Relaxed structures: amorphous B50Al31P19 oxide

A learned potential made each cell by melting and quenching, and DFT then relaxed it at 0 K.

A cell of the glass, with its volume free (Al12B19O64P7), relaxed in r2SCAN+rVV10:
102
Lattice="10.9601 0 0 0 10.9601 0 0 0 10.9601" pbc="T T T"
O 2.203 0.977 0.058
B 0.993 0.496 0.231
P 4.413 8.719 0.178
O 5.741 8.036 0.309
B 8.61 8.747 0.365
O 9.266 2.582 0.506
O 9.948 8.916 0.62
O 4.172 5.63 0.687
O 7.711 9.682 0.787
B 6.238 1.13 1.052
O 0.658 10.498 1.14
O 4.944 1.273 1.31
O 6.452 5.686 1.277
B 10.345 10.046 1.301
O 0.574 5.156 1.534
O 3.742 8.784 1.591
B 8.103 10.711 1.616
B 5.132 5.783 1.672
O 7.226 0.739 1.943
B 9.515 2.768 1.855
O 9.417 10.765 2.031
O 8.429 3.518 2.377
O 10.599 2.375 2.464
B 4.192 9.044 2.875
P 0.699 5.542 2.991
O 4.777 6.083 2.974
O 1.931 6.359 3.195
O 5.262 9.748 3.223
O 10.429 6.468 3.33
O 2.492 2.419 3.498
O 6.129 3.109 3.525
O 2.736 0.044 3.607
P 7.563 3.488 3.617
B 3.186 1.311 3.806
Al 0.787 2.635 3.756
O 0.615 4.376 3.939
Al 3.476 6.633 3.949
O 3.356 8.444 3.851
O 0.439 9.265 4.196
O 7.729 4.875 4.285
O 4.457 1.427 4.436
Al 2.101 9.632 4.437
O 8.324 2.423 4.533
B 9.9 6.849 4.534
Al 5.329 10.814 4.586
O 9.412 8.086 4.729
O 7.046 0.247 4.819
B 10.2 9.234 4.78
O 0.283 1.808 5.18
Al 5.073 3.044 5.218
B 6.806 5.301 5.29
O 5.664 4.74 5.534
O 9.587 10.246 5.471
P 7.559 1.459 5.554
O 9.852 5.954 5.611
O 3.273 6.218 5.622
O 7.404 6.309 6.092
O 2.398 9.766 6.12
O 6.44 2.254 6.155
O 4.848 10.185 6.176
B 9.78 0.28 6.344
B 0.773 1.366 6.364
O 3.768 3.226 6.361
O 8.654 1.126 6.574
P 8.776 5.959 6.741
O 2.009 1.686 6.831
B 3.861 6.349 6.8
B 3.498 10.011 6.812
B 2.638 2.897 6.958
O 10.899 0.517 7.078
O 4.916 7.184 7.055
O 8.68 4.533 7.266
O 9.093 6.964 7.821
O 1.984 3.774 7.861
Al 5.436 10.039 7.947
O 3.355 5.8 8.014
O 3.694 10.055 8.141
B 5.594 7.392 8.236
O 6.363 0.49 8.421
O 6.233 8.566 8.402
B 2.489 4.833 8.482
O 6.658 2.956 8.833
Al 8.138 3.864 8.83
O 9.45 2.676 9.085
O 5.554 6.419 9.274
P 6.068 1.661 9.352
O 4.571 1.792 9.601
Al 9.232 6.554 9.564
O 7.977 5.317 9.805
O 2.359 5.111 9.853
O 10.79 6.117 9.944
Al 3.847 6.193 10.043
O 3.458 7.914 10.246
P 10.294 2.397 10.307
O 10.836 0.958 10.376
O 0.478 3.346 10.484
O 8.244 7.635 10.601
O 4.532 10.15 10.636
O 6.781 1.351 10.711
Al 6.724 6.532 10.737
Al 0.821 5.037 10.767
Al 3.89 0.816 10.937

A cell of the glass, with its volume free (Al11B18O61P7), relaxed in r2SCAN+rVV10:
97
Lattice="10.868 0 0 0 10.868 0 0 0 10.868" pbc="T T T"
Al 9.254 9.612 0.096
O 7.602 10.235 0.089
O 10.489 10.773 0.139
O 2.023 0.53 0.206
O 0.469 2.177 0.161
O 2.289 6.832 0.202
Al 0.193 5.246 0.341
B 5.665 7.834 0.366
O 8.469 2.047 0.538
Al 2.245 2.639 0.46
O 4.044 2.799 0.586
B 2.35 8.168 0.552
O 5.394 9.198 0.6
O 1.82 4.547 0.671
O 7.127 4.094 0.765
B 2.708 5.666 0.83
Al 4.975 4.316 0.938
O 10.68 6.797 1.065
P 6.458 10.216 1.119
Al 10.019 2.46 1.231
O 6.49 7.193 1.216
O 5.769 0.678 1.263
O 9.875 4.232 1.315
O 3.862 5.548 1.46
B 9.594 7.256 1.625
O 9.116 8.558 1.572
O 2.039 8.549 1.844
Al 8.343 4.811 1.918
O 8.642 6.495 2.335
O 2.071 2.22 2.395
Al 7.477 8.006 2.423
O 6.976 9.73 2.46
O 5.393 3.867 2.703
O 10.477 2.024 2.876
B 1.364 7.945 2.854
O 1.066 0.008 3.079
P 1.024 1.567 3.239
O 1.583 6.644 3.222
O 7.764 4.189 3.456
O 0.423 8.667 3.576
B 0.143 9.986 3.619
P 6.293 4.125 3.851
O 6.825 7.793 4.049
B 0.862 5.868 4.107
O 9.872 10.49 4.171
O 1.377 4.59 4.359
O 5.913 5.526 4.483
O 10.586 6.263 4.679
O 1.216 1.682 4.793
O 6.084 3.112 4.974
P 6.6 6.786 5.128
B 8.906 10.478 5.116
B 2.465 4.429 5.15
O 8.129 0.728 5.337
O 3.185 5.508 5.605
O 2.831 3.2 5.66
B 2.05 2.11 5.813
O 7.901 6.424 5.78
O 8.715 9.374 5.93
Al 9.642 6.288 6.088
O 5.538 7.326 6.087
B 7.153 0.709 6.324
B 6.583 3.083 6.314
B 2.662 6.108 6.749
O 6.588 1.821 6.819
B 7.74 9.413 6.906
O 6.817 10.401 6.944
O 2.094 1.399 7.015
O 6.969 4.157 6.963
O 9.633 4.841 7.088
O 1.47 5.718 7.218
B 4.822 6.85 7.227
O 3.479 7.066 7.312
O 9.889 7.445 7.428
O 0.514 3.013 7.819
O 7.678 8.496 7.916
Al 0.294 4.742 8.025
Al 8.175 4.708 8.096
O 5.497 6.165 8.149
P 1.48 1.974 8.371
P 8.838 7.616 8.517
O 8.153 6.31 8.893
O 0.744 0.786 9.027
O 2.456 2.595 9.35
O 8.304 3.583 9.432
B 5.268 6.082 9.532
O 10.726 5.194 9.579
O 9.372 8.384 9.701
O 4.069 0.168 10.023
O 6.341 2.243 10.069
O 5.25 4.911 10.143
O 5.124 7.327 10.114
B 0.643 0.738 10.546
O 2.68 9.129 10.514
B 2.947 10.488 10.53
P 7.557 2.965 10.586
Al 4.933 1.453 10.772

A cell of the glass, with its volume free (Al12B19O64P7), relaxed in r2SCAN+rVV10:
102
Lattice="10.9897 0 0 0 10.9897 0 0 0 10.9897" pbc="T T T"
O 10.552 2.735 0.136
O 2.335 2.07 0.216
O 0.089 10.373 0.288
O 3.742 5.034 0.43
O 8.435 3.983 0.462
O 6.816 6.611 0.541
O 2.995 10.333 0.56
Al 6.963 4.912 0.742
O 10.626 5.097 0.851
P 9.845 3.784 0.984
O 5.35 10.385 1.006
B 4.023 9.724 1.146
Al 1.463 10.55 1.348
O 7.442 0.296 1.423
P 2.393 2.168 1.753
Al 3.006 5.064 1.935
O 10.361 7.716 1.989
O 3.994 8.695 1.992
O 2.022 3.592 2.148
Al 0.12 6.183 2.099
O 1.869 6.447 2.097
O 1.419 1.076 2.259
O 3.778 1.815 2.306
O 6.36 4.435 2.325
P 6.353 10.651 2.266
O 1.284 9.12 2.413
O 9.816 3.348 2.471
B 10.871 8.766 2.595
Al 2.62 7.941 2.736
O 6.781 9.309 2.866
O 8.457 5.234 3.116
O 5.686 0.484 3.312
B 7.143 4.926 3.297
O 3.948 5.411 3.405
B 9.521 4.355 3.547
O 10.234 9.593 3.477
O 10.752 5.295 3.628
Al 4.403 1.63 3.983
O 6.52 7.45 4.213
B 6.583 8.791 4.173
O 3.107 7.512 4.34
B 3.734 6.339 4.54
O 3.43 3.085 4.631
O 6.558 5.165 4.574
O 5.728 2.694 4.711
Al 4.806 4.353 4.692
B 0.657 5.011 4.707
O 1.108 3.755 4.758
O 9.273 3.827 4.838
B 10.681 9.331 4.764
O 0.263 8.099 4.919
O 8.397 10.882 4.972
B 6.808 6.475 5.156
O 6.455 9.625 5.236
O 3.857 0.521 5.308
B 9.64 0.322 5.37
O 9.977 1.616 5.397
B 2.192 3.128 5.388
B 7.129 10.819 5.428
O 4.281 5.778 5.638
O 1.018 5.959 5.582
O 1.732 1.708 5.74
B 9.436 2.826 5.716
O 10.553 10.318 5.688
B 6.367 2.232 5.845
B 0.945 7.31 5.85
O 6.573 0.899 6.072
P 2.772 0.767 6.345
O 7.342 6.674 6.341
O 2.555 3.809 6.684
O 6.687 3.155 6.784
O 2.267 10.483 6.936
O 9.043 2.983 7.041
O 1.479 7.769 6.963
O 3.322 1.615 7.61
B 7.812 3.074 7.598
Al 7.182 7.788 7.673
O 5.447 8.2 7.711
O 8.234 9.194 7.76
Al 1.958 9.058 7.941
P 2.844 3.108 7.985
O 4.021 3.635 8.745
O 1.586 3.152 8.824
O 7.649 3.021 8.934
O 4.285 6.301 8.895
P 4.597 7.796 8.903
O 3.338 8.645 8.94
B 8.22 9.933 8.877
O 0.643 9.356 9.055
O 0.483 0.825 9.307
O 7.371 7.062 9.255
O 9.413 10.463 9.453
O 7.107 10.278 9.566
B 6.62 3.008 9.835
P 10.905 10.475 9.754
Al 4.445 4.882 9.905
Al 0.933 2.269 10.162
O 5.394 8.03 10.238
O 6.104 4.254 10.275
O 6.143 1.892 10.396
B 6.62 7.228 10.354
Al 6.594 0.31 10.807

A cell of the glass, with its volume free (Al11B18O61P7), relaxed in r2SCAN+rVV10:
97
Lattice="10.5994 0 0 0 10.5994 0 0 0 10.5994" pbc="T T T"
B 4.994 4.221 0.394
P 7.951 10.272 0.401
O 7.077 0.916 0.455
O 10.253 4.996 0.61
O 7.572 6.348 0.603
Al 10.256 3.271 0.781
O 4.784 5.579 0.864
Al 3.106 6.388 0.902
O 3.424 8.093 0.892
O 7.129 9.037 0.885
P 3.615 9.581 0.931
O 6.008 3.579 0.986
O 9.148 10.428 1.366
Al 7.102 2.353 1.458
B 0.158 5.859 1.477
O 5.008 9.882 1.455
O 8.755 2.806 1.653
Al 6.279 6.186 1.704
O 1.619 5.702 1.776
B 6.131 9.096 1.949
O 2.619 10.204 1.982
O 10.106 6.834 2.121
O 0.507 2.965 2.281
O 5.711 7.742 2.42
O 1.257 8.323 2.674
B 9.406 10.175 2.734
O 3.446 6.273 2.893
O 6.903 5.239 3.012
B 2.275 5.56 3.048
O 6.763 1.757 3.104
B 10.501 7.826 3.096
O 6.693 9.805 3.107
O 9.589 8.941 3.198
Al 9.618 2.518 3.278
P 2.094 9.429 3.305
O 3.001 2.14 3.43
O 9.502 0.694 3.528
Al 1.552 3.041 3.669
Al 4.437 7.461 3.727
O 4.736 0.547 3.767
P 6.282 0.502 3.81
O 1.932 4.719 3.995
O 3.349 8.815 3.955
B 3.995 1.675 4.149
O 1.346 10.397 4.137
O 8.623 3.773 4.156
P 7.759 4.995 4.24
O 0.126 7.25 4.429
O 8.585 6.258 4.515
O 0.281 2.406 4.677
O 5.198 6.627 5.022
B 9.844 6.545 5.115
O 6.825 0.38 5.206
Al 10.559 0.742 5.219
O 4.442 2.209 5.315
O 6.727 4.798 5.395
B 5.435 5.376 5.412
O 4.452 4.539 5.878
O 8.981 0.888 6.096
B 7.691 1.1 6.121
B 4.202 3.225 6.127
O 10.008 6.041 6.365
O 0.941 0.432 6.621
O 6.922 1.93 6.901
O 3.633 3.005 7.385
B 0.244 5.736 7.397
B 7.174 3.114 7.545
O 1.52 6.251 7.503
O 7.509 8.614 7.501
O 8.525 3.466 7.641
O 10.399 9.164 7.553
O 3.55 0.596 7.739
B 0.477 10.345 7.678
B 2.998 1.773 7.975
O 6.162 3.874 8.008
O 3.915 5.914 8.086
B 9.032 4.487 8.348
O 10.347 4.876 8.317
O 2.794 8.193 8.28
B 6.443 8.299 8.254
Al 4.529 4.276 8.384
Al 8.966 8.882 8.404
O 5.329 8.997 8.42
P 2.657 6.694 8.475
Al 3.767 9.669 8.542
O 1.99 2.196 8.762
O 0.619 0.248 8.975
O 6.58 7.08 9.076
O 8.148 5.126 9.206
B 0.865 1.564 9.283
O 9.065 7.429 9.452
O 8.454 10.065 9.614
P 7.879 6.541 9.741
O 2.311 6.313 9.911
O 4.198 3.81 10.009
O 0.037 2.264 10.073
O 3.382 10.23 10.206

A cell of the glass, with its volume free (Al11B18O61P7), relaxed in r2SCAN+rVV10:
97
Lattice="10.8052 0 0 0 10.8052 0 0 0 10.8052" pbc="T T T"
B 2.475 3.421 0.045
O 9.798 4.445 0.112
P 4.738 0.943 0.275
O 8.307 8.914 0.274
B 0.339 7.03 0.378
O 8.231 2.153 0.454
O 0.593 8.366 0.598
O 5.431 2.215 0.734
Al 9.927 2.837 0.663
O 1.032 6.096 1.122
O 2.304 9.874 1.206
O 2.774 3.434 1.352
Al 6.944 2.605 1.507
P 7.727 8.334 1.523
B 1.453 8.846 1.55
O 4.392 0.149 1.56
O 6.209 8.199 1.576
O 8.388 7.023 1.943
B 3.149 10.511 2.079
O 10.562 2.509 2.229
O 7.001 4.158 2.155
B 0.886 5.69 2.418
B 2.569 3.888 2.598
O 8.107 9.385 2.682
O 1.465 8.317 2.812
O 7.065 1.517 2.923
O 1.976 5.027 2.974
B 6.728 5.106 3.052
O 5.642 5.878 3.086
Al 5.385 7.577 3.086
O 10.603 5.82 3.18
O 3.759 8.007 3.332
O 2.899 10.721 3.362
B 10.645 2.037 3.493
Al 9.063 6.41 3.484
O 2.972 3.016 3.619
B 6.116 1.42 3.743
B 2.509 8.256 3.714
O 10.089 0.944 4.003
O 7.755 5.323 4.081
P 7.864 8.929 4.21
O 6.449 8.394 4.266
O 0.615 2.845 4.434
O 5.115 1.394 4.475
O 8.902 7.851 4.498
Al 3.662 0.436 4.828
P 2.07 2.895 4.9
O 2.093 8.412 5.047
O 8.062 10.146 5.056
Al 9.532 0.269 5.495
O 2.519 1.591 5.546
O 2.319 4.082 5.784
O 4.281 9.99 5.766
Al 7.452 5.023 5.854
O 7.144 3.302 6.107
O 6.019 5.831 6.35
O 2.489 6.369 6.375
O 10.6 10.045 6.354
O 8.8 1.501 6.492
O 0.352 5.254 6.502
P 2.188 7.856 6.478
B 1.714 5.127 6.671
O 8.86 5.508 6.652
P 7.545 2.172 7.042
B 4.25 9.606 7.075
O 6.363 1.207 7.193
O 0.858 8.085 7.194
B 10.027 5.252 7.272
O 3.272 8.528 7.319
B 10.711 9.164 7.362
B 5.345 5.879 7.497
O 5.693 9.18 7.626
O 3.524 2.634 7.996
O 4.661 4.737 7.966
O 4.115 10.718 8.042
O 2.114 4.745 8.056
B 6.18 7.995 8.199
O 5.31 6.94 8.326
Al 6.039 10.779 8.428
O 7.897 2.664 8.465
P 3.406 4.06 8.461
O 10.044 9.134 8.519
Al 3.027 1.091 8.629
O 10.063 4.895 8.605
O 1.307 1.092 8.704
O 7.415 7.971 8.679
O 7.843 10.746 9.053
Al 8.542 9.105 9.316
Al 8.474 1.479 9.626
B 0.718 1.84 9.621
B 10.044 5.296 9.901
O 10.208 1.688 10.014
O 3.372 4.088 10.021
O 5.653 0.14 10.188
O 10.324 6.647 10.176
O 3.452 1.288 10.353
O 1.294 2.854 10.418

A cell of the glass, with its volume free (Al12B19O64P7), relaxed in r2SCAN+rVV10:
102
Lattice="10.7591 0 0 0 10.7591 0 0 0 10.7591" pbc="T T T"
O 5.396 2.052 0.272
B 0.007 2.937 0.259
O 3.958 9.193 0.522
O 3.334 6.03 0.602
P 8.6 4.501 0.692
B 2.01 5.652 0.713
Al 7.09 1.793 0.826
O 1.512 9.455 0.908
O 7.577 3.457 1.036
P 0.003 10.015 0.983
O 5.491 6.869 1.071
B 4.194 6.632 1.495
O 0.382 2.783 1.554
B 6.333 7.846 1.585
O 9.987 8.89 1.554
O 7.651 7.716 1.733
B 4.586 9.656 1.737
O 0.123 0.459 1.94
O 9.193 5.143 1.909
O 1.327 5.534 1.867
O 5.745 9.037 2.044
O 7.389 0.779 2.122
B 0.87 1.644 2.19
O 3.986 10.618 2.398
O 3.776 6.974 2.746
Al 10.651 5.38 2.801
Al 8.837 8.264 2.878
O 1.878 1.645 3.018
O 10.217 7.055 3.437
Al 3.312 0.854 3.609
Al 7.935 0.477 3.69
O 9.251 9.963 3.715
O 7.53 3.931 3.905
O 6.09 5.839 3.871
O 4.391 2.117 4.081
Al 4.757 6.879 4.143
O 10.616 4.374 4.232
B 0.461 7.574 4.228
B 6.387 4.606 4.256
O 7.779 8.079 4.395
O 8.569 1.855 4.51
O 0.434 8.862 4.613
O 1.505 6.8 4.662
B 10.228 9.879 4.681
O 6.751 10.381 4.694
B 8.179 3.089 4.762
O 5.308 8.354 4.874
O 2.91 10.624 5
B 4.965 2.718 5.092
O 5.528 3.935 5.113
P 6.721 8.91 5.105
B 2.287 5.816 5.153
B 0.563 4.173 5.333
O 1.886 4.578 5.474
O 3.645 6.141 5.451
O 10.322 10.654 5.758
O 8.335 3.633 6.072
B 3.13 10.123 6.177
O 5.09 2.08 6.379
O 0.057 3.572 6.495
O 6.955 8.831 6.618
B 4.079 6.158 6.873
O 2.193 9.33 6.86
O 4.255 10.523 7.002
Al 0.5 10.04 7.077
P 9.409 3.58 7.167
P 4.266 1.27 7.346
O 4.093 7.362 7.43
O 2.855 1.759 7.525
O 4.377 4.975 7.469
O 10.62 8.605 7.814
O 9.262 4.893 7.926
Al 2.536 7.911 7.944
O 9.298 2.389 8.057
O 1.656 6.418 8.066
Al 7.629 9.097 8.14
O 0.663 0.587 8.198
O 6.524 5.626 8.185
B 5.459 4.848 8.306
O 8.649 10.576 8.398
O 8.554 7.618 8.54
B 9.983 7.738 8.585
O 5.033 1.408 8.707
Al 8.103 5.875 8.811
Al 9.907 1.02 9.09
Al 1.93 1.55 9.105
B 0.992 6.177 9.228
O 5.448 3.809 9.275
B 7.689 0.081 9.437
O 10.525 6.824 9.438
O 2.385 8.571 9.537
O 6.741 9.878 9.469
P 4.706 2.564 9.804
O 3.216 2.727 9.878
O 0.477 2.165 9.994
O 2.679 0.237 10.069
O 8.012 1.187 10.162
O 1.408 5.367 10.241
O 10.313 10.46 10.39
O 8.048 5.52 10.493
P 2.658 9.595 10.597
O 9.752 3.784 10.655
